Relaxed structures from a DFT study of interstitial H in amorphous InGaZnO4 of low density (5.53 g/cm³)

They can include metastable forms and reference structures, such as a clean host or a free molecule. Learned potentials proposed many of the starting structures, and made any amorphous part.

A periodic cell (24 Ga, 1 H, 24 In, 96 O and 24 Zn atoms, charge -1), relaxed in r2SCAN:
169
Lattice="13.157 0 0 0 13.157 0 0 0 13.157" pbc="T T T"
O 10.566 9.767 0.066
O 7.978 12.231 0.071
Zn 3.628 12.921 0.304
O 8.828 4.911 0.405
In 4.894 8.457 0.443
Zn 0.444 13.087 0.385
O 2.617 4.785 0.616
O 3.402 1.646 0.658
O 6.489 1.697 0.691
Zn 4.997 2.87 0.69
In 2.282 10.206 0.737
Ga 9.51 13.11 0.677
In 7.966 3.095 0.809
O 10.852 6.886 0.901
Zn 9.505 8.343 0.995
In 6.27 11.467 1.034
Ga 12.094 10.217 1.057
In 6.956 6.249 1.228
O 3.177 8.477 1.523
O 4.093 11.444 1.473
O 12.431 11.974 1.504
O 0.732 6.378 1.592
O 5.966 4.395 1.697
In 10.561 4.823 1.687
Ga 0.084 2.462 1.784
O 11.537 2.934 1.982
O 5.916 7.859 2.25
O 0.984 0.901 2.308
Ga 1.995 5.294 2.338
Zn 12.335 7.205 2.348
O 9.789 0.287 2.393
Zn 2.678 1.925 2.459
O 12.018 9.118 2.565
O 1.473 10.689 2.588
O 1.387 3.521 2.7
O 8.94 3.557 2.745
O 8.206 6.409 2.815
O 9.157 9.001 2.764
O 6.708 10.964 2.928
Zn 10.207 2.066 3.056
O 4.239 2.834 3.218
Ga 4.93 4.542 3.245
O 3.582 5.803 3.167
O 11.574 5.62 3.342
In 4.046 8.013 3.382
Zn 3.697 11.824 3.379
In 0.325 12.301 3.366
O 4.999 0.158 3.702
Ga 10.635 9.365 3.789
In 7.528 8.245 3.872
O 2.006 7.937 4.122
Ga 1.788 9.78 4.162
Ga 6.496 12.247 4.167
Zn 9.977 12.671 4.16
In 8.154 4.97 4.265
O 3.637 10.048 4.28
O 2.193 12.566 4.439
Ga 4.625 1.69 4.651
O 5.944 4.929 4.747
Zn 1.541 3.258 4.824
Ga 12.358 4.831 4.795
O 10.376 10.912 4.761
O 8.035 12.996 4.829
O 12.136 13.045 4.796
O 10.209 1.56 4.915
O 1.091 5.206 4.89
O 5.564 8.217 4.924
O 12.765 2.994 5.076
O 0.403 10.437 5.128
O 11.107 8.291 5.22
H 7.931 9.565 5.232
O 2.877 1.98 5.399
Ga 1.873 6.784 5.538
O 8.198 6.756 5.451
In 8.297 1.698 5.713
Zn 4.945 9.911 5.742
O 5.792 11.597 5.735
Ga 11.896 1.509 5.826
O 6.009 2.075 5.751
Zn 5.459 6.56 5.813
O 8.289 3.746 5.922
Ga 2.17 0.329 5.987
Zn 12.675 9.019 6.122
Zn 9.212 10.218 6.104
O 11.543 5.52 6.273
O 3.522 6.463 6.303
Zn 12.718 11.842 6.263
In 9.993 6.998 6.452
O 0.677 7.588 6.665
In 6.386 3.856 6.784
O 0.528 0.38 6.852
Zn 6.98 12.335 6.973
O 11.242 1.666 7.549
O 8.109 0.797 7.584
O 5.911 5.783 7.611
O 9.577 8.867 7.582
O 4.397 10.199 7.646
O 12.127 10.506 7.551
O 3.038 13.103 7.595
O 8.422 11.215 7.704
In 12.995 6 7.764
O 6.857 8.454 8.04
O 8.972 5.964 8.182
In 3.626 6.037 8.322
Ga 4.269 11.939 8.288
Ga 7.311 6.673 8.478
O 11.486 7.22 8.547
O 5.844 12.848 8.511
Zn 9.316 12.814 8.528
O 6.591 3.004 8.643
O 1.614 5.65 8.643
Zn 11.228 9.104 8.649
Ga 8.232 9.638 8.63
O 0.718 2.671 8.706
Ga 12.022 2.759 8.762
Ga 5.231 9.059 8.792
In 1.474 0.765 8.882
O 11.765 4.582 8.945
Ga 6.867 1.195 9.031
Ga 10.472 5.837 9.245
Zn 12.33 11.524 9.193
O 3.861 4.298 9.38
O 4.03 7.811 9.43
Zn 1.873 3.977 9.571
O 10.606 12.308 9.786
O 0.633 12.387 9.931
O 6.115 9.883 10.147
O 3.693 11.74 10.077
O 8.234 0.598 10.279
O 7.138 6.855 10.308
In 5.518 3.577 10.393
O 8.871 9.644 10.382
O 11.835 9.833 10.414
O 11.526 2.295 10.521
O 1.495 9.322 10.494
O 2.647 1.452 10.583
O 5.742 1.483 10.63
Zn 4.203 0.365 10.742
Ga 2.933 8.251 10.884
Zn 1.908 11.309 10.857
O 10.066 6.071 11.012
In 10.175 0.913 11.078
O 1.113 4.081 11.404
In 7.327 8.698 11.437
Ga 13.106 8.958 11.428
Zn 4.985 10.823 11.405
In 10.258 10.835 11.448
O 7.127 3.873 11.678
In 8.144 5.613 11.668
O 12.79 7.16 11.677
O 2.699 6.645 11.759
Zn 12.501 3.216 11.86
In 7.062 0.672 12.106
O 4.282 3.736 12.146
O 3.661 9.465 12.106
In 2.338 2.631 12.28
Ga 11.275 6.35 12.354
O 5.263 12.536 12.356
O 10.708 12.605 12.498
Ga 3.911 5.493 12.628
In 0.937 5.791 12.704
O 1.953 12.06 12.762
O 9.118 1.6 12.887
O 12.031 4.754 12.95
O 5.383 6.535 12.881
O 6.29 9.806 12.901
O 8.105 7.479 12.951
O 0.374 1.955 13.117
O 0.329 9.641 13.106

A periodic cell (24 Ga, 1 H, 24 In, 96 O and 24 Zn atoms, charge -1), relaxed in HSE06:
169
Lattice="13.157 0 0 0 13.157 0 0 0 13.157" pbc="T T T"
O 10.563 9.78 0.076
O 7.945 12.252 0.072
Zn 3.63 12.931 0.304
O 8.855 4.898 0.387
In 4.873 8.467 0.447
Zn 0.456 13.093 0.402
O 3.409 1.666 0.646
O 2.623 4.793 0.6
O 6.502 1.735 0.657
Zn 5.006 2.898 0.653
Ga 9.483 13.111 0.666
In 7.984 3.104 0.784
In 2.271 10.226 0.76
O 10.849 6.867 0.885
Zn 9.512 8.335 0.991
In 6.256 11.465 1.025
Ga 12.091 10.227 1.067
In 6.916 6.263 1.217
O 3.176 8.515 1.538
O 4.091 11.464 1.479
O 12.444 11.977 1.518
O 0.742 6.377 1.572
O 5.94 4.415 1.685
In 10.567 4.816 1.682
Ga 0.09 2.474 1.782
O 11.545 2.941 1.979
O 5.896 7.866 2.242
O 0.989 0.916 2.311
Ga 2.007 5.298 2.313
Zn 12.337 7.199 2.32
O 9.79 0.284 2.372
Zn 2.688 1.955 2.442
O 11.997 9.112 2.558
O 1.47 10.705 2.609
O 1.388 3.536 2.695
O 8.937 3.562 2.725
O 8.149 6.382 2.804
O 9.147 8.96 2.769
O 6.714 11.024 2.91
Zn 10.195 2.062 3.03
O 4.228 2.852 3.249
Ga 4.922 4.551 3.24
O 3.576 5.811 3.161
O 11.576 5.617 3.33
In 4.045 8.025 3.381
Zn 3.697 11.836 3.392
In 0.333 12.326 3.377
O 4.981 0.177 3.747
Ga 10.618 9.363 3.782
In 7.533 8.199 3.879
O 2.029 7.952 4.148
Zn 9.93 12.67 4.142
In 8.136 4.948 4.247
Ga 1.801 9.795 4.176
Ga 6.486 12.274 4.168
O 3.646 10.054 4.283
O 2.188 12.569 4.456
Ga 4.614 1.716 4.68
O 5.942 4.926 4.737
O 10.348 10.917 4.731
Zn 1.528 3.269 4.837
Ga 12.353 4.846 4.792
O 8.016 13.033 4.819
O 12.163 13.059 4.818
O 10.188 1.555 4.893
O 1.078 5.212 4.923
O 5.566 8.196 4.915
O 12.746 3.009 5.069
O 0.42 10.433 5.147
O 11.08 8.323 5.24
H 7.946 9.507 5.234
O 2.864 1.984 5.415
O 8.231 6.724 5.421
Ga 1.871 6.788 5.548
In 8.296 1.699 5.729
Zn 4.963 9.903 5.735
O 5.83 11.575 5.731
Ga 11.861 1.526 5.793
O 5.998 2.097 5.774
Zn 5.431 6.539 5.809
O 8.28 3.736 5.902
Ga 2.186 0.328 6.005
Zn 12.677 9.024 6.124
Zn 9.243 10.188 6.109
O 11.542 5.549 6.264
O 3.513 6.458 6.323
Zn 12.765 11.845 6.283
In 9.988 6.996 6.442
O 0.672 7.584 6.67
In 6.402 3.862 6.793
O 0.573 0.337 6.899
Zn 6.988 12.322 6.985
O 11.257 1.668 7.524
O 8.115 0.788 7.587
O 5.931 5.779 7.606
O 9.593 8.846 7.604
O 4.42 10.195 7.648
O 12.129 10.506 7.566
O 3.078 13.115 7.603
O 8.431 11.19 7.704
In 12.989 6.001 7.758
O 6.866 8.452 8.063
O 8.981 5.974 8.178
In 3.605 6.038 8.329
Ga 4.284 11.93 8.291
Ga 7.318 6.67 8.485
O 5.857 12.841 8.523
Zn 9.297 12.782 8.547
O 6.599 3.002 8.641
O 1.606 5.615 8.605
O 11.512 7.205 8.587
Ga 8.253 9.621 8.638
O 0.716 2.633 8.734
Zn 11.261 9.086 8.656
Ga 12.025 2.741 8.756
Ga 5.232 9.049 8.798
In 1.494 0.742 8.887
O 11.758 4.562 8.909
Ga 6.876 1.196 9.029
Ga 10.479 5.82 9.236
Zn 12.327 11.522 9.214
O 3.875 4.307 9.369
O 4.013 7.811 9.42
Zn 1.876 3.959 9.555
O 10.601 12.303 9.802
O 0.643 12.381 9.934
O 3.697 11.737 10.072
O 6.088 9.854 10.172
O 8.237 0.602 10.283
O 7.163 6.863 10.311
In 5.524 3.579 10.38
O 8.845 9.663 10.402
O 11.831 9.826 10.436
O 11.508 2.289 10.516
O 1.488 9.318 10.508
O 2.657 1.441 10.586
O 5.755 1.492 10.625
Zn 4.221 0.364 10.722
Ga 2.929 8.254 10.885
Zn 1.913 11.306 10.863
O 10.078 6.037 11.005
In 10.171 0.906 11.081
O 1.129 4.072 11.4
In 7.313 8.697 11.445
Ga 13.107 8.957 11.45
Zn 4.97 10.82 11.414
In 10.26 10.824 11.454
O 7.109 3.919 11.664
In 8.159 5.625 11.671
O 2.687 6.643 11.743
O 12.793 7.163 11.702
Zn 12.515 3.2 11.848
In 7.055 0.674 12.099
O 4.273 3.75 12.118
O 3.648 9.46 12.112
In 2.346 2.624 12.264
Ga 11.283 6.327 12.346
O 5.256 12.543 12.349
O 10.674 12.595 12.494
Ga 3.903 5.5 12.604
In 0.939 5.78 12.691
O 1.957 12.058 12.775
O 9.116 1.6 12.877
O 12.053 4.746 12.937
O 5.355 6.557 12.879
O 8.088 7.471 12.95
O 6.278 9.799 12.912
O 0.389 1.961 13.121
O 0.327 9.656 13.118

A periodic cell (24 Ga, 1 H, 24 In, 96 O and 24 Zn atoms, charge -1), relaxed in r2SCAN:
169
Lattice="13.157 0 0 0 13.157 0 0 0 13.157" pbc="T T T"
O 0.31 9.538 0
O 10.451 9.792 0.104
Zn 3.643 12.885 0.247
Zn 0.472 13.047 0.288
O 8.892 4.8 0.39
In 4.913 8.439 0.413
O 3.446 1.617 0.632
Zn 5.05 2.85 0.591
Ga 9.544 13.071 0.576
O 6.497 1.617 0.725
O 2.61 4.853 0.701
In 2.229 10.187 0.813
In 8.007 3.002 0.867
O 10.815 6.878 0.895
Zn 9.463 8.314 0.998
Ga 12.037 10.203 1.014
In 6.303 11.508 0.981
In 6.945 6.13 1.165
O 12.504 11.933 1.345
O 3.239 8.524 1.541
O 4.164 11.493 1.51
O 0.727 6.445 1.62
O 5.97 4.302 1.68
In 10.604 4.723 1.683
Ga 0.143 2.374 1.783
O 11.593 2.828 1.971
O 5.976 7.788 2.228
O 9.878 0.085 2.31
O 1.075 0.84 2.331
Zn 12.289 7.238 2.288
Zn 2.747 1.938 2.426
Ga 1.964 5.371 2.464
O 11.9 9.137 2.544
O 1.392 3.508 2.635
O 9.066 3.37 2.746
O 1.431 10.653 2.695
O 8.212 6.125 2.761
O 9.033 8.895 2.839
O 7.067 11.63 2.865
Zn 10.306 1.828 3.037
O 3.667 5.882 3.149
Ga 4.975 4.578 3.239
O 11.524 5.663 3.316
In 0.168 12.288 3.338
O 4.105 2.979 3.366
In 4.142 8.04 3.384
Zn 3.713 11.955 3.371
Zn 8.902 12.09 3.508
O 4.821 0.366 3.782
In 7.543 7.843 3.812
Ga 10.559 9.329 3.803
O 2.195 8.121 4.224
O 3.911 10.133 4.182
Ga 6.438 12.757 4.214
In 8.265 4.719 4.277
Ga 2.046 9.982 4.294
O 1.193 5.419 4.504
O 8.04 0.394 4.589
O 10.066 10.941 4.56
O 2.154 12.31 4.566
Zn 1.597 3.386 4.67
O 6.075 4.881 4.704
O 10.924 1.391 4.827
Ga 4.441 1.866 4.819
Ga 12.427 5.047 4.762
O 5.739 8.181 4.953
Zn 11.402 12.498 5.032
O 2.644 1.945 5.335
O 12.933 3.323 5.26
O 11.16 8.401 5.258
O 8.344 6.621 5.385
Ga 1.947 6.857 5.499
O 6.038 11.656 5.615
Zn 5.161 9.982 5.675
Zn 5.501 6.458 5.803
O 0.97 10.187 5.778
Ga 1.987 0.322 5.934
O 8.417 3.417 5.864
H 0.759 11.112 5.937
In 9.178 1.427 6.051
Ga 12.211 1.882 6.124
O 5.554 2.062 6.16
O 11.587 5.61 6.273
O 3.566 6.413 6.273
Zn 12.683 9.014 6.35
In 10.037 7.08 6.483
O 0.684 7.491 6.637
Zn 9.989 10.682 6.601
O 10.312 12.674 6.633
O 0.345 0.672 6.709
In 6.578 3.662 6.824
Zn 6.864 12.409 7.097
O 11.051 2.198 7.513
O 9.482 8.898 7.538
O 8.004 0.799 7.648
O 5.949 5.643 7.573
O 4.501 10.254 7.556
O 11.818 10.311 7.57
O 2.791 13.007 7.562
In 12.995 6.018 7.827
O 8.197 11.185 7.818
O 6.771 8.34 8.012
O 8.958 5.955 8.17
Ga 4.14 11.948 8.246
In 3.659 5.965 8.287
Zn 9.366 12.698 8.379
Ga 7.265 6.581 8.493
O 11.424 7.249 8.499
O 1.639 5.607 8.614
Ga 8.102 9.576 8.591
O 5.643 12.967 8.553
Ga 5.182 9.041 8.745
O 0.625 2.685 8.797
O 6.761 3.082 8.798
In 1.38 0.783 8.896
Ga 11.946 2.914 8.914
Zn 11.007 9.055 8.876
Zn 12.251 11.501 8.991
Ga 6.851 1.233 9.088
O 11.808 4.72 9.116
Ga 10.426 5.894 9.265
O 3.841 4.269 9.411
O 3.968 7.801 9.358
Zn 1.848 3.993 9.625
O 0.555 12.314 9.808
O 10.567 12.26 9.778
O 3.635 11.674 10.039
O 6.106 9.801 10.128
O 8.177 0.6 10.32
O 7.115 6.761 10.324
O 8.891 9.515 10.326
In 5.512 3.606 10.423
O 1.473 9.287 10.501
O 11.806 9.8 10.505
Zn 4.217 0.32 10.628
O 2.605 1.364 10.575
O 11.448 2.334 10.6
O 5.69 1.516 10.674
Zn 1.841 11.277 10.802
Ga 2.925 8.219 10.866
In 10.134 0.861 11.011
O 10.038 6.115 11.031
In 7.334 8.632 11.428
Zn 4.968 10.781 11.358
In 10.199 10.823 11.435
O 1.102 4.054 11.459
Ga 13.101 8.911 11.454
In 8.161 5.527 11.678
O 2.678 6.622 11.747
O 12.788 7.105 11.675
O 7.036 3.865 11.819
Zn 12.496 3.176 11.946
In 7.047 0.66 12.101
O 3.694 9.413 12.075
O 4.223 3.739 12.153
In 2.35 2.578 12.257
O 5.27 12.48 12.307
Ga 11.268 6.324 12.369
O 10.761 12.593 12.431
Ga 3.868 5.492 12.668
O 1.986 11.972 12.733
In 0.94 5.781 12.766
O 9.135 1.574 12.877
O 5.363 6.506 12.881
O 6.344 9.777 12.931
O 12.022 4.736 13
O 8.084 7.407 12.96
O 0.413 1.882 13.101
O 8.03 12.168 13.106

A periodic cell (24 Ga, 1 H, 24 In, 96 O and 24 Zn atoms, charge -1), relaxed in HSE06:
169
Lattice="13.157 0 0 0 13.157 0 0 0 13.157" pbc="T T T"
O 0.298 9.543 0.002
O 10.444 9.792 0.103
Zn 3.647 12.889 0.257
Zn 0.494 13.051 0.312
O 8.941 4.777 0.365
In 4.888 8.453 0.415
O 3.445 1.629 0.623
Zn 5.052 2.873 0.572
Ga 9.514 13.072 0.577
O 6.511 1.661 0.696
O 2.611 4.867 0.693
In 8.027 3.014 0.845
In 2.198 10.191 0.826
O 10.813 6.862 0.88
Zn 9.467 8.302 1
Ga 12.023 10.205 1.015
In 6.291 11.499 0.999
In 6.894 6.148 1.155
O 12.511 11.927 1.343
O 4.183 11.523 1.53
O 0.732 6.443 1.606
O 3.238 8.567 1.556
O 5.938 4.33 1.664
In 10.618 4.708 1.674
Ga 0.15 2.378 1.78
O 11.603 2.828 1.973
O 5.952 7.798 2.224
O 9.872 0.087 2.303
O 1.075 0.843 2.323
Zn 12.285 7.229 2.267
Zn 2.75 1.961 2.416
Ga 1.965 5.377 2.453
O 11.876 9.129 2.534
O 1.394 3.514 2.633
O 9.062 3.375 2.732
O 8.156 6.103 2.74
O 1.428 10.654 2.705
O 9.025 8.864 2.852
O 7.065 11.643 2.87
Zn 10.306 1.829 3.035
Ga 4.964 4.585 3.232
O 3.656 5.887 3.15
O 11.529 5.65 3.298
In 0.172 12.289 3.333
O 4.118 2.977 3.37
In 4.141 8.048 3.385
Zn 3.732 11.964 3.395
Zn 8.902 12.098 3.508
O 4.839 0.366 3.849
In 7.533 7.814 3.8
Ga 10.548 9.323 3.803
O 2.218 8.129 4.244
O 3.918 10.135 4.193
Ga 6.452 12.746 4.239
In 8.244 4.706 4.257
Ga 2.057 9.99 4.298
O 1.186 5.428 4.507
O 8.042 0.401 4.599
O 10.062 10.935 4.554
O 2.156 12.309 4.571
Zn 1.583 3.395 4.676
O 6.074 4.891 4.681
O 10.913 1.402 4.835
Ga 4.439 1.886 4.837
Ga 12.424 5.054 4.754
O 5.746 8.165 4.943
Zn 11.405 12.5 5.033
O 2.633 1.943 5.315
O 12.921 3.335 5.264
O 8.378 6.605 5.345
O 11.149 8.415 5.268
Ga 1.951 6.856 5.502
O 6.096 11.624 5.627
Zn 5.175 9.974 5.677
O 8.399 3.405 5.844
Zn 5.488 6.44 5.8
O 0.973 10.195 5.769
Ga 1.982 0.327 5.929
H 0.75 11.116 5.906
In 9.175 1.422 6.053
Ga 12.206 1.888 6.121
O 5.494 2.14 6.207
O 11.592 5.635 6.259
O 3.563 6.409 6.285
Zn 12.695 9.013 6.339
In 10.034 7.077 6.471
O 0.691 7.487 6.641
Zn 9.999 10.673 6.596
O 10.314 12.672 6.63
O 0.344 0.682 6.694
In 6.601 3.671 6.848
Zn 6.88 12.375 7.134
O 11.055 2.191 7.515
O 5.976 5.646 7.57
O 9.503 8.875 7.557
O 4.513 10.256 7.565
O 11.83 10.314 7.567
O 2.793 13.013 7.557
O 8.01 0.793 7.654
In 12.993 6.012 7.814
O 8.228 11.164 7.836
O 6.784 8.349 8.039
O 8.967 5.967 8.165
Ga 4.136 11.948 8.244
In 3.644 5.968 8.288
Zn 9.383 12.695 8.373
Ga 7.276 6.586 8.502
O 11.449 7.228 8.52
O 1.635 5.558 8.557
Ga 8.135 9.558 8.606
O 5.64 12.969 8.555
O 0.619 2.651 8.82
O 6.78 3.083 8.81
Ga 5.184 9.04 8.755
In 1.398 0.773 8.897
Ga 11.943 2.893 8.921
Zn 11.059 9.039 8.857
Zn 12.245 11.517 8.988
Ga 6.862 1.236 9.092
O 11.803 4.699 9.082
Ga 10.434 5.879 9.255
O 3.955 7.802 9.345
O 3.859 4.293 9.416
Zn 1.853 3.978 9.612
O 0.57 12.311 9.79
O 10.57 12.264 9.788
O 3.632 11.679 10.031
O 6.072 9.778 10.161
O 8.174 0.606 10.337
O 7.146 6.775 10.329
In 5.521 3.611 10.42
O 8.86 9.532 10.361
O 1.467 9.28 10.51
O 11.804 9.784 10.511
Zn 4.232 0.324 10.614
O 2.615 1.361 10.573
O 11.436 2.321 10.604
O 5.701 1.527 10.671
Zn 1.843 11.272 10.798
Ga 2.922 8.217 10.862
In 10.124 0.855 11.023
O 10.054 6.083 11.024
In 7.313 8.634 11.443
Zn 4.947 10.784 11.369
In 10.209 10.806 11.427
O 1.118 4.045 11.457
Ga 13.099 8.902 11.463
In 8.178 5.546 11.69
O 2.664 6.62 11.732
O 12.791 7.101 11.693
O 7.013 3.927 11.821
Zn 12.509 3.163 11.939
In 7.032 0.658 12.103
O 4.212 3.747 12.135
O 3.681 9.405 12.075
In 2.359 2.571 12.244
O 5.256 12.49 12.298
Ga 11.275 6.301 12.363
O 10.708 12.571 12.428
Ga 3.856 5.495 12.648
O 1.993 11.96 12.747
In 0.942 5.769 12.761
O 9.136 1.572 12.875
O 5.328 6.534 12.879
O 12.046 4.729 12.995
O 8.062 7.397 12.964
O 6.331 9.774 12.955
O 0.429 1.886 13.104
O 7.984 12.194 13.136

A periodic cell (24 Ga, 24 In, 96 O and 24 Zn atoms), relaxed in r2SCAN:
168
Lattice="13.157 0 0 0 13.157 0 0 0 13.157" pbc="T T T"
O 0.483 1.924 0.03
O 0.345 9.613 0.072
O 10.465 9.88 0.259
Zn 3.769 12.897 0.316
Ga 9.704 0.042 0.413
Zn 0.505 13.06 0.39
Zn 5.243 2.849 0.53
O 8.822 4.614 0.503
In 5.047 8.442 0.513
O 2.621 4.75 0.617
O 6.63 1.532 0.699
O 3.563 1.634 0.71
In 2.385 10.132 0.699
In 6.496 11.587 0.843
O 10.842 6.872 0.878
Zn 9.502 8.325 1.071
Ga 12.083 10.253 1.109
In 8.26 2.691 1.167
In 7.005 6.004 1.254
O 4.366 11.445 1.467
O 0.809 6.418 1.568
O 3.32 8.462 1.555
O 12.515 11.994 1.569
Ga 0.167 2.447 1.842
O 5.983 4.218 1.804
In 10.558 4.831 1.756
O 11.619 2.933 1.991
O 9.505 0.658 2.072
Zn 12.391 7.242 2.246
O 6.033 7.709 2.295
O 1.033 0.893 2.447
Ga 2.044 5.326 2.364
Zn 2.772 1.916 2.463
O 12.005 9.099 2.579
O 1.748 10.737 2.553
O 1.429 3.548 2.707
O 7.235 11.682 2.726
O 8.345 6.189 2.803
O 9.156 3.469 2.95
O 9.118 9.012 2.91
O 3.671 5.809 3.149
Zn 10.457 1.973 3.157
Ga 4.96 4.48 3.336
O 11.591 5.757 3.322
Zn 3.712 11.781 3.313
Zn 9.032 12.346 3.314
In 4.142 7.971 3.428
In 0.441 12.174 3.388
O 4.017 2.931 3.554
In 7.601 7.938 3.814
Ga 10.669 9.585 3.767
O 4.783 0.231 3.852
O 10.656 11.441 3.864
O 2.089 7.985 4.106
Ga 6.449 12.646 4.122
Ga 1.88 9.812 4.167
O 3.761 10.022 4.293
O 7.964 0.453 4.417
In 8.285 4.844 4.38
O 2.234 12.405 4.515
Zn 1.576 3.383 4.772
O 6.07 4.925 4.769
Ga 12.434 5.12 4.791
O 1.176 5.373 4.781
O 10.686 1.285 4.903
Ga 4.327 1.702 4.92
O 5.763 8.218 4.939
O 0.334 10.484 4.893
O 12.783 3.312 5.116
O 8.346 6.746 5.439
Zn 11.348 12.493 5.353
O 2.539 1.902 5.544
O 10.872 8.942 5.49
O 6.261 11.443 5.489
Ga 1.93 6.899 5.561
Zn 5.097 9.963 5.696
O 13.079 0.342 5.765
Ga 1.798 0.239 5.946
In 8.858 1.472 5.943
O 8.367 3.502 5.936
Zn 5.553 6.557 5.859
Ga 12.065 1.917 5.999
O 5.595 2.023 6.093
O 11.599 5.859 6.234
O 3.595 6.589 6.293
Zn 12.845 9.347 6.308
In 10.001 7.237 6.581
O 0.725 7.754 6.654
O 10.009 12.26 6.652
In 6.438 3.721 6.759
Zn 10.236 10.41 6.765
Zn 6.697 12.26 7.102
O 7.884 0.683 7.528
O 11.168 2.018 7.562
O 5.915 5.68 7.604
O 4.469 10.285 7.583
O 2.451 12.89 7.632
In 13.002 6.22 7.805
O 9.438 8.959 7.808
O 11.995 10.227 7.815
O 6.754 8.307 8.079
O 8.965 5.968 8.166
In 3.658 6.012 8.28
Ga 3.977 11.958 8.26
O 7.739 11.258 8.353
Zn 9.178 12.556 8.422
O 5.406 13.097 8.377
O 1.625 5.575 8.466
O 0.758 2.569 8.637
Ga 7.266 6.553 8.554
O 11.381 7.252 8.599
O 6.708 3.084 8.69
Ga 5.162 9.046 8.76
Ga 8.002 9.587 8.816
Ga 6.79 1.24 8.948
Ga 12.087 2.888 8.856
O 11.863 4.69 8.956
Zn 10.988 9.027 9.117
Ga 10.435 5.794 9.249
In 1.48 0.764 9.253
Zn 12.248 11.443 9.258
O 3.824 4.3 9.387
O 3.915 7.833 9.371
Zn 1.853 3.994 9.548
O 10.479 12.171 9.803
O 8.256 0.71 10.135
O 3.617 11.679 10.082
O 0.509 12.352 10.07
O 6.081 9.648 10.225
In 5.511 3.603 10.348
O 7.152 6.635 10.391
O 11.655 2.272 10.542
O 8.899 9.44 10.505
O 5.74 1.498 10.585
O 1.486 9.312 10.622
Zn 4.311 0.279 10.696
O 11.762 9.853 10.692
O 2.73 1.383 10.767
In 10.243 0.859 10.856
Ga 2.954 8.24 10.922
Zn 1.862 11.278 10.938
O 10.07 5.916 11.038
O 1.142 4.021 11.387
Zn 5.048 10.77 11.387
In 7.351 8.467 11.517
Ga 13.092 8.95 11.557
In 10.069 10.884 11.6
O 7.044 3.73 11.714
In 8.198 5.355 11.746
O 12.791 7.133 11.688
O 2.719 6.619 11.764
In 7.21 0.815 11.96
Zn 12.544 3.149 11.974
O 4.319 3.745 12.15
O 3.754 9.42 12.143
O 5.396 12.497 12.267
In 2.428 2.675 12.392
Ga 11.287 6.29 12.353
O 11.006 12.679 12.409
O 9.215 1.643 12.651
Ga 3.93 5.492 12.662
In 0.956 5.754 12.698
O 2.051 12.033 12.82
O 8.272 12.165 12.861
O 12.085 4.732 12.988
O 5.42 6.484 12.958
O 8.157 7.283 13.046
O 6.47 9.746 12.972
